Relaxed structures: Pnma NiSi(111) on C2/c Al2Ge2O7(100)

2 cells of NiSi(111) on 1 of Al2Ge2O7(100), with [10-1] along [010]; the film is strained by +3.8% and −4.9% in the plane and +0.4% along its normal. The learned potential PET-MAD placed the film on the substrate, for up to three pairs of terminations. DFT then relaxed up to 6 Å on each side of the interface, with the rest of the substrate held and the rest of the film rigid, and the same atoms of each slab alone.

The strained slab of Pnma NiSi(111) alone (40 Ni and 40 Si atoms), relaxed in r2SCAN+rVV10:
80
Lattice="7.7249 0 0 0 9.7034 0 0 0 25.6" pbc="T T F"
Ni 4.327 0.526 7.129
Ni 0.465 5.378 7.129
Si 6.439 3.986 7.431
Si 2.576 8.838 7.431
Ni 6.66 1.751 7.828
Si 1.189 2.121 7.782
Si 2.26 4.314 7.752
Ni 2.797 6.603 7.828
Si 5.051 6.973 7.782
Si 6.123 9.166 7.752
Si 4.46 2.495 8.124
Ni 4.419 4.743 8.108
Si 0.598 7.347 8.124
Ni 0.557 9.595 8.108
Ni 2.773 0.959 8.979
Ni 6.635 5.81 8.979
Ni 0.282 3.718 9.234
Ni 4.145 8.569 9.234
Si 6.35 2.214 9.962
Si 2.487 7.066 9.962
Ni 2.699 4.827 10.131
Ni 6.561 9.679 10.131
Si 1.108 0.154 10.315
Si 1.897 2.615 10.333
Si 4.971 5.006 10.315
Si 5.76 7.466 10.333
Ni 4.157 2.799 10.477
Ni 0.295 7.65 10.477
Si 4.368 0.569 10.684
Si 0.505 5.421 10.684
Ni 6.567 3.881 11.466
Ni 2.704 8.733 11.466
Ni 0.199 1.776 11.69
Ni 4.061 6.627 11.69
Si 6.27 0.2 12.389
Si 2.408 5.051 12.389
Ni 2.596 2.83 12.627
Ni 6.459 7.682 12.627
Si 4.891 2.994 12.737
Si 1.028 7.845 12.737
Si 1.754 0.625 12.863
Si 5.616 5.476 12.863
Ni 4.046 0.784 12.975
Ni 0.184 5.636 12.975
Si 0.373 3.415 13.21
Si 4.235 8.267 13.21
Ni 6.459 1.836 13.893
Ni 2.597 6.688 13.893
Ni 3.947 4.585 14.144
Ni 0.085 9.437 14.144
Si 2.289 3.039 14.893
Si 6.152 7.891 14.893
Ni 2.504 0.809 15.112
Ni 6.366 5.661 15.112
Si 4.757 1.024 15.244
Si 0.894 5.876 15.244
Si 5.574 3.464 15.251
Si 1.712 8.316 15.251
Ni 0.112 3.653 15.477
Ni 3.975 8.505 15.477
Si 0.313 1.405 15.632
Si 4.175 6.257 15.632
Ni 2.49 4.757 16.328
Ni 6.352 9.609 16.328
Ni 3.904 2.71 16.566
Ni 0.041 7.562 16.566
Si 2.228 1.163 17.428
Si 6.09 6.014 17.428
Ni 6.123 3.768 17.478
Ni 2.26 8.619 17.478
Si 5.51 1.548 17.756
Ni 0.05 1.944 17.774
Si 1.648 6.4 17.756
Ni 3.912 6.796 17.774
Si 0.53 4.269 17.863
Si 4.393 9.121 17.863
Si 4.077 4.537 18.091
Si 0.214 9.388 18.091
Ni 2.322 3.146 18.378
Ni 6.184 7.997 18.378

The interface (24 Al, 24 Ge, 40 Ni, 84 O and 40 Si atoms), relaxed in r2SCAN+rVV10:
212
Lattice="7.7249 0 0 0 9.7034 0 0 0 46.08" pbc="T T F"
O 3.325 2.94 6.633
O 4.401 7.789 6.634
O 5.543 0.933 6.713
O 2.178 5.785 6.716
Ge 2.691 4.302 7.448
Ge 5.03 9.153 7.447
Al 4.298 1.856 7.525
Al 3.426 6.707 7.528
O 3.518 0.296 8.119
O 4.203 5.147 8.122
O 1.554 3.769 8.673
O 6.169 8.629 8.673
O 4.473 2.219 9.304
O 3.253 7.072 9.305
Al 3.287 0.669 9.877
Al 4.438 5.521 9.878
O 7.193 1.774 10.055
O 5.97 4.431 10.099
O 0.532 6.625 10.052
O 1.756 9.282 10.097
Ge 5.795 2.696 10.389
Ge 1.964 3.609 10.367
Ge 1.93 7.547 10.389
Ge 5.761 8.462 10.367
O 2.126 1.864 10.637
O 5.6 6.717 10.634
O 3.289 4.601 10.805
O 4.436 9.453 10.805
Al 0.595 0.73 10.876
Al 7.132 5.582 10.877
O 0.609 4.174 11.344
O 7.117 9.025 11.345
O 5.168 2.525 12.008
O 2.555 7.378 12.008
O 0.629 0.855 12.688
O 7.096 5.707 12.688
Al 0.591 4.33 13.166
Al 7.134 9.182 13.166
O 3.336 0.558 13.41
O 2.106 3.191 13.405
O 4.389 5.409 13.41
O 5.619 8.042 13.405
Ge 5.785 2.362 13.634
Ge 1.94 7.213 13.634
Ge 1.922 1.458 13.733
Ge 5.803 6.31 13.733
O 5.969 0.629 13.962
O 7.198 3.262 13.957
O 1.756 5.481 13.962
O 0.527 8.114 13.957
Al 3.271 4.342 14.201
Al 4.454 9.193 14.201
O 4.492 2.965 14.679
O 3.233 7.816 14.679
O 1.285 1.291 15.348
O 6.44 6.142 15.348
O 3.233 4.468 16.018
O 4.492 9.32 16.018
Al 4.454 3.091 16.496
Al 3.271 7.943 16.496
O 5.969 1.952 16.735
O 0.527 4.171 16.74
O 1.756 6.804 16.735
O 7.198 9.022 16.74
Ge 1.922 1.123 16.964
Ge 5.803 5.975 16.964
Ge 5.785 0.219 17.062
Ge 1.94 5.071 17.062
O 3.336 2.024 17.287
O 5.619 4.242 17.291
O 4.389 6.875 17.287
O 2.106 9.094 17.291
Al 7.134 3.103 17.53
Al 0.591 7.955 17.53
O 0.629 1.726 18.009
O 7.096 6.578 18.009
O 5.147 0.052 18.678
O 2.578 4.904 18.678
O 7.096 3.229 19.348
O 0.629 8.081 19.348
Al 0.591 1.853 19.826
Al 7.134 6.704 19.826
O 2.106 0.713 20.065
O 4.389 2.932 20.069
O 5.619 5.565 20.065
O 3.336 7.783 20.069
Ge 1.94 4.736 20.294
Ge 5.785 9.588 20.294
Ge 5.803 3.832 20.392
Ge 1.922 8.684 20.392
O 7.198 0.785 20.616
O 1.756 3.004 20.621
O 0.527 5.636 20.616
O 5.969 7.855 20.621
Al 3.271 1.864 20.86
Al 4.454 6.716 20.86
O 3.231 5.323 21.331
O 4.528 0.491 21.387
O 6.437 3.607 21.998
O 1.277 8.563 21.995
O 4.542 6.795 22.635
O 3.192 1.947 22.722
Al 4.473 0.616 23.218
Al 3.301 5.435 23.151
O 0.459 1.694 23.487
O 1.757 4.299 23.459
O 7.233 6.645 23.522
Ge 5.81 3.475 23.614
Ge 1.954 8.347 23.574
O 5.924 9.143 23.668
Ge 1.909 2.563 23.794
Ge 5.722 7.377 23.82
O 4.325 4.255 23.9
O 2.135 6.623 23.854
O 3.342 9.241 23.975
O 5.634 1.764 24.079
Al 0.679 5.552 24.247
Al 7.151 0.614 24.378
O 7.009 4.285 24.61
O 0.683 8.877 24.655
O 4.683 6.82 25.135
O 2.27 2.272 25.497
O 0.855 5.612 26.087
O 7.42 0.624 26.298
Al 7.152 4.622 26.333
Al 0.33 8.608 26.363
O 6.696 7.608 26.544
Ge 5.069 7.008 26.843
Ge 1.215 1.859 26.881
O 7.586 3.057 26.854
O 5.647 5.108 27.184
O 1.793 8.623 27.358
Ni 1.705 5.686 27.889
Ni 6.025 0.78 27.959
Ni 3.472 7.727 28.329
Ni 7.125 3.012 28.691
Si 5.428 4.513 28.835
Si 1.565 9.19 28.926
Si 4.224 1.587 29.057
Ni 1.892 1.72 29.13
Si 5.114 8.95 29.24
Si 1.252 4.028 29.346
Si 0.216 6.431 29.347
Ni 5.67 6.732 29.459
Ni 3.455 3.69 29.62
Si 3.404 5.919 29.589
Si 7.4 1.109 29.734
Ni 7.286 8.585 29.705
Ni 5.679 2.669 30.547
Ni 1.856 7.517 30.497
Ni 3.273 9.557 30.47
Ni 7.073 4.72 30.601
Si 1.619 1.399 31.391
Si 5.371 6.23 31.535
Ni 1.771 3.637 31.648
Ni 5.584 8.478 31.614
Si 4.781 0.981 31.772
Si 4.025 3.442 31.835
Si 0.905 5.83 31.826
Ni 3.172 5.651 31.924
Si 0.143 8.29 31.858
Ni 7.083 0.782 31.97
Si 7.305 3.025 32.164
Si 3.417 7.902 32.157
Ni 5.651 4.553 32.943
Ni 1.781 9.426 32.907
Ni 3.11 1.829 33.188
Ni 6.966 6.687 33.217
Si 1.461 3.41 33.879
Si 5.324 8.261 33.879
Ni 5.512 0.779 34.116
Ni 1.65 5.631 34.116
Si 0.082 0.616 34.227
Si 3.944 5.467 34.227
Si 4.67 2.985 34.353
Si 0.807 7.837 34.353
Ni 6.962 2.825 34.464
Ni 3.1 7.677 34.464
Si 3.289 0.194 34.7
Si 7.151 5.046 34.7
Ni 1.636 1.775 35.408
Ni 5.499 6.626 35.408
Ni 2.996 3.879 35.614
Ni 6.858 8.73 35.614
Si 5.224 0.587 36.397
Si 1.362 5.439 36.397
Ni 5.428 2.816 36.561
Ni 1.566 7.668 36.561
Si 0.724 0.147 36.801
Si 7.665 2.593 36.756
Si 4.587 4.999 36.801
Si 3.802 7.445 36.756
Ni 6.875 4.832 36.956
Ni 3.013 9.684 36.956
Si 3.258 2.214 37.099
Si 7.12 7.066 37.099
Ni 1.552 3.735 37.811
Ni 5.415 8.587 37.811
Ni 6.787 0.971 38.195
Ni 2.924 5.822 38.195
Si 5.149 2.444 38.904
Si 1.287 7.296 38.904
Ni 5.202 4.747 39.016
Ni 1.339 9.598 39.016
Ni 2.934 1.751 39.256
Si 0.67 2.168 39.317
Si 7.419 4.386 39.27
Ni 6.796 6.603 39.256
Si 4.532 7.019 39.317
Si 3.556 9.237 39.27
Si 3.172 3.938 39.486
Si 7.035 8.789 39.486

The strained slab of Pnma NiSi(111) alone (40 Ni and 40 Si atoms), relaxed in r2SCAN+rVV10:
80
Lattice="7.7249 0 0 0 9.7034 0 0 0 25.6" pbc="T T F"
Ni 5.928 0.756 7.153
Ni 2.067 5.608 7.153
Ni 7.172 2.958 7.512
Ni 3.309 7.809 7.511
Si 5.492 4.386 7.864
Si 1.629 9.238 7.865
Si 4.151 1.536 8.157
Si 0.289 6.388 8.156
Ni 1.919 1.755 8.304
Si 1.228 3.937 8.27
Ni 5.782 6.606 8.304
Si 5.09 8.789 8.27
Ni 3.457 3.696 8.584
Ni 7.319 8.547 8.584
Si 7.492 1.096 8.664
Si 3.63 5.948 8.665
Ni 5.718 2.651 9.469
Ni 1.856 7.502 9.469
Ni 7.141 4.719 9.617
Ni 3.279 9.571 9.617
Si 1.604 1.382 10.449
Si 5.466 6.234 10.449
Ni 1.78 3.623 10.595
Ni 5.642 8.474 10.595
Si 4.837 0.99 10.79
Si 4.056 3.455 10.776
Si 0.974 5.841 10.79
Si 0.194 8.307 10.776
Ni 7.104 0.803 10.935
Ni 3.241 5.655 10.936
Si 7.316 3.039 11.148
Si 3.453 7.891 11.148
Ni 5.673 4.573 11.925
Ni 1.811 9.425 11.925
Ni 3.155 1.842 12.169
Ni 7.018 6.693 12.17
Si 1.5 3.417 12.857
Si 5.363 8.269 12.857
Ni 5.551 0.786 13.095
Ni 1.689 5.638 13.095
Si 0.121 0.623 13.205
Si 3.983 5.475 13.205
Si 4.708 2.992 13.331
Si 0.846 7.844 13.331
Ni 7.001 2.832 13.443
Ni 3.139 7.684 13.443
Si 3.328 0.201 13.678
Si 7.19 5.053 13.678
Ni 1.675 1.782 14.387
Ni 5.538 6.633 14.387
Ni 3.035 3.886 14.592
Ni 6.897 8.738 14.592
Si 5.263 0.594 15.375
Si 1.401 5.446 15.375
Ni 5.467 2.823 15.539
Ni 1.605 7.675 15.539
Si 7.704 2.6 15.734
Si 3.841 7.452 15.734
Si 0.763 0.155 15.779
Si 4.625 5.006 15.779
Ni 6.914 4.839 15.935
Ni 3.052 9.691 15.935
Si 3.297 2.221 16.077
Si 7.159 7.073 16.077
Ni 1.591 3.742 16.789
Ni 5.454 8.594 16.789
Ni 6.825 0.978 17.173
Ni 2.963 5.83 17.173
Si 5.188 2.451 17.882
Si 1.326 7.303 17.882
Ni 5.241 4.754 17.994
Ni 1.378 9.605 17.994
Ni 2.973 1.758 18.234
Si 7.458 4.393 18.248
Ni 6.835 6.61 18.234
Si 3.595 9.244 18.248
Si 0.709 2.175 18.295
Si 4.571 7.027 18.295
Si 3.211 3.945 18.465
Si 7.074 8.796 18.465

The interface (24 Al, 24 Ge, 40 Ni, 84 O and 40 Si atoms), relaxed in r2SCAN+rVV10:
212
Lattice="7.7249 0 0 0 9.7034 0 0 0 48" pbc="T T F"
O 5.543 0.933 7.245
O 3.325 2.94 7.164
O 2.178 5.785 7.247
O 4.401 7.789 7.165
Ge 2.691 4.302 7.98
Ge 5.03 9.153 7.978
Al 4.298 1.856 8.057
Al 3.426 6.707 8.059
O 3.518 0.296 8.651
O 4.203 5.147 8.653
O 1.554 3.769 9.205
O 6.169 8.629 9.204
O 4.473 2.219 9.836
O 3.253 7.072 9.837
Al 3.287 0.669 10.408
Al 4.438 5.521 10.41
O 7.193 1.774 10.586
O 5.97 4.431 10.63
O 0.532 6.625 10.583
O 1.756 9.282 10.629
Ge 5.795 2.696 10.921
Ge 1.964 3.609 10.898
Ge 1.93 7.547 10.92
Ge 5.761 8.462 10.898
O 2.126 1.864 11.168
O 5.6 6.717 11.166
O 3.289 4.601 11.336
O 4.436 9.453 11.337
Al 0.595 0.73 11.408
Al 7.132 5.582 11.408
O 0.609 4.174 11.876
O 7.117 9.025 11.877
O 5.168 2.525 12.539
O 2.555 7.378 12.54
O 0.629 0.855 13.22
O 7.096 5.707 13.22
Al 0.591 4.33 13.698
Al 7.134 9.182 13.698
O 3.336 0.558 13.941
O 2.106 3.191 13.937
O 4.389 5.409 13.941
O 5.619 8.042 13.937
Ge 5.785 2.362 14.166
Ge 1.94 7.213 14.166
Ge 1.922 1.458 14.264
Ge 5.803 6.31 14.264
O 5.969 0.629 14.493
O 7.198 3.262 14.488
O 1.756 5.481 14.493
O 0.527 8.114 14.488
Al 3.271 4.342 14.732
Al 4.454 9.193 14.732
O 4.492 2.965 15.21
O 3.233 7.816 15.21
O 1.285 1.291 15.88
O 6.44 6.142 15.88
O 3.233 4.468 16.549
O 4.492 9.32 16.549
Al 4.454 3.091 17.028
Al 3.271 7.943 17.028
O 5.969 1.952 17.266
O 0.527 4.171 17.271
O 1.756 6.804 17.266
O 7.198 9.022 17.271
Ge 1.922 1.123 17.495
Ge 5.803 5.975 17.495
Ge 5.785 0.219 17.594
Ge 1.94 5.071 17.594
O 3.336 2.024 17.818
O 5.619 4.242 17.823
O 4.389 6.875 17.818
O 2.106 9.094 17.823
Al 7.134 3.103 18.062
Al 0.591 7.955 18.062
O 0.629 1.726 18.54
O 7.096 6.578 18.54
O 5.147 0.052 19.21
O 2.578 4.904 19.21
O 7.096 3.229 19.879
O 0.629 8.081 19.879
Al 0.591 1.853 20.357
Al 7.134 6.704 20.357
O 2.106 0.713 20.596
O 4.389 2.932 20.601
O 5.619 5.565 20.596
O 3.336 7.783 20.601
Ge 1.94 4.736 20.825
Ge 5.785 9.588 20.825
Ge 5.803 3.832 20.924
Ge 1.922 8.684 20.924
O 7.198 0.785 21.148
O 0.527 5.636 21.148
O 1.756 3.004 21.153
O 5.969 7.855 21.153
Al 3.271 1.864 21.391
Al 4.454 6.716 21.391
O 4.483 0.474 21.861
O 3.241 5.327 21.866
O 6.398 3.708 22.563
O 1.314 8.53 22.553
O 3.168 1.958 23.194
O 4.55 6.809 23.208
Al 4.421 0.592 23.667
Al 3.292 5.442 23.675
O 0.443 1.61 23.843
O 1.737 4.306 23.921
O 7.247 6.451 23.938
O 5.974 9.151 23.928
Ge 1.818 2.559 24.158
Ge 5.78 3.501 24.181
Ge 5.873 7.414 24.207
Ge 1.94 8.348 24.171
O 5.531 1.773 24.428
O 2.179 6.623 24.448
O 4.372 4.399 24.548
O 3.35 9.24 24.528
Al 7.016 0.69 24.791
Al 0.71 5.529 24.831
O 7.063 3.945 25.306
O 0.658 8.843 25.27
O 2.325 2.273 25.807
O 5.302 7.175 25.862
O 6.909 0.754 26.531
O 0.827 5.547 26.57
Al 0.332 9.285 26.948
Al 7.455 4.325 26.988
Ge 2.438 2.308 27.52
Ge 5.612 7.108 27.544
O 1.763 0.295 27.844
O 6.043 5.137 27.872
O 7.286 7.905 27.921
O 0.583 3.058 28.007
Si 5.497 4.711 29.436
Si 1.68 9.66 29.494
Si 0.286 2.711 29.649
Si 4.332 7.59 29.575
Si 7.506 7.946 29.706
Si 5.192 0.332 29.809
Ni 2.101 7.463 29.793
Ni 5.785 2.475 29.857
Si 3.557 3.081 29.925
Si 1.169 5.492 29.991
Ni 3.467 5.394 30.123
Ni 7.364 0.532 30.22
Ni 1.934 1.724 30.886
Ni 5.888 6.561 30.853
Ni 7.18 4.399 31.008
Ni 3.377 9.293 31.048
Si 1.681 7.745 31.927
Si 5.491 2.907 31.967
Ni 5.718 0.681 32.154
Ni 1.918 5.538 32.217
Si 4.189 5.753 32.244
Si 0.291 0.902 32.318
Si 1.06 3.361 32.263
Si 4.97 8.175 32.255
Ni 3.342 3.552 32.381
Ni 7.246 8.426 32.372
Si 3.507 1.294 32.587
Si 7.409 6.159 32.567
Ni 5.775 4.609 33.392
Ni 1.887 9.439 33.407
Ni 3.262 7.362 33.635
Ni 7.095 2.51 33.651
Si 5.395 0.921 34.362
Si 1.535 5.778 34.386
Ni 1.777 3.567 34.571
Ni 5.639 8.419 34.571
Si 4.071 3.731 34.681
Si 0.208 8.582 34.681
Si 0.934 1.362 34.808
Si 4.796 6.213 34.808
Ni 3.227 1.521 34.919
Ni 7.089 6.373 34.919
Si 7.278 4.152 35.155
Si 3.416 9.004 35.155
Ni 5.639 2.575 35.829
Ni 1.777 7.427 35.829
Ni 6.981 0.461 36.098
Ni 3.119 5.312 36.098
Si 1.467 3.773 36.846
Si 5.33 8.625 36.846
Ni 1.687 1.541 37.076
Ni 5.549 6.393 37.076
Si 3.963 1.733 37.204
Si 4.747 4.192 37.198
Si 0.101 6.585 37.204
Si 0.885 9.044 37.198
Ni 7.012 4.373 37.396
Ni 3.15 9.224 37.396
Si 7.186 2.128 37.568
Si 3.323 6.98 37.568
Ni 5.509 0.599 38.382
Ni 1.647 5.45 38.382
Ni 3.08 3.414 38.485
Ni 6.942 8.266 38.485
Si 1.331 1.847 39.34
Si 5.193 6.699 39.34
Ni 5.355 4.444 39.395
Ni 1.492 9.295 39.395
Ni 6.901 2.525 39.74
Si 7.564 4.723 39.715
Ni 3.039 7.376 39.74
Si 3.702 9.575 39.715
Si 4.646 2.289 39.784
Si 0.784 7.141 39.784
Si 7.165 0.277 40.097
Si 3.303 5.129 40.097
Ni 1.612 3.732 40.47
Ni 5.475 8.584 40.47
Ni 2.902 1.542 40.877
Ni 6.765 6.394 40.877

The strained slab of Pnma NiSi(111) alone (40 Ni and 40 Si atoms), relaxed in r2SCAN+rVV10:
80
Lattice="7.7249 0 0 0 9.7034 0 0 0 25.6" pbc="T T F"
Si 5.558 4.641 7.136
Si 1.696 9.492 7.137
Si 0.395 2.889 7.269
Si 4.257 7.74 7.269
Si 5.18 0.317 7.38
Ni 5.894 2.47 7.365
Si 1.318 5.168 7.38
Ni 2.032 7.322 7.365
Si 3.657 3.093 7.632
Si 7.519 7.945 7.632
Ni 7.413 0.558 7.678
Ni 3.551 5.41 7.678
Ni 1.986 1.7 8.4
Ni 5.849 6.551 8.4
Ni 7.203 4.453 8.793
Ni 3.341 9.305 8.793
Si 5.535 2.921 9.501
Si 1.673 7.772 9.502
Ni 5.762 0.686 9.719
Ni 1.9 5.538 9.719
Si 0.327 0.891 9.829
Si 1.105 3.321 9.842
Si 4.189 5.743 9.829
Si 4.968 8.172 9.842
Ni 3.369 3.548 9.998
Ni 7.231 8.4 9.997
Si 3.544 1.317 10.198
Si 7.407 6.169 10.198
Ni 5.764 4.605 11.003
Ni 1.901 9.457 11.003
Ni 7.12 2.502 11.208
Ni 3.257 7.353 11.208
Si 5.433 0.918 11.936
Si 1.57 5.769 11.936
Ni 1.795 3.561 12.154
Ni 5.657 8.412 12.154
Si 4.089 3.724 12.264
Si 0.227 8.575 12.264
Si 0.952 1.355 12.39
Si 4.815 6.206 12.39
Ni 3.245 1.514 12.502
Ni 7.107 6.366 12.502
Si 7.296 4.145 12.737
Si 3.434 8.997 12.737
Ni 5.657 2.568 13.411
Ni 1.795 7.42 13.411
Ni 7 0.454 13.68
Ni 3.137 5.306 13.68
Si 1.486 3.767 14.429
Si 5.348 8.618 14.429
Ni 1.705 1.534 14.659
Ni 5.568 6.386 14.659
Si 3.981 1.726 14.786
Si 4.766 4.185 14.781
Si 0.119 6.578 14.786
Si 0.903 9.037 14.781
Ni 7.031 4.366 14.979
Ni 3.168 9.217 14.979
Si 7.204 2.121 15.151
Si 3.342 6.973 15.151
Ni 5.528 0.592 15.964
Ni 1.665 5.444 15.964
Ni 3.098 3.407 16.067
Ni 6.961 8.259 16.067
Si 1.349 1.84 16.923
Si 5.211 6.692 16.923
Ni 5.373 4.437 16.978
Ni 1.51 9.288 16.978
Ni 6.92 2.518 17.323
Si 7.583 4.716 17.298
Ni 3.057 7.369 17.323
Si 3.72 9.568 17.298
Si 4.665 2.283 17.367
Si 0.802 7.134 17.367
Si 7.184 0.27 17.68
Si 3.321 5.122 17.68
Ni 1.631 3.725 18.053
Ni 5.493 8.577 18.053
Ni 2.921 1.535 18.46
Ni 6.783 6.387 18.46
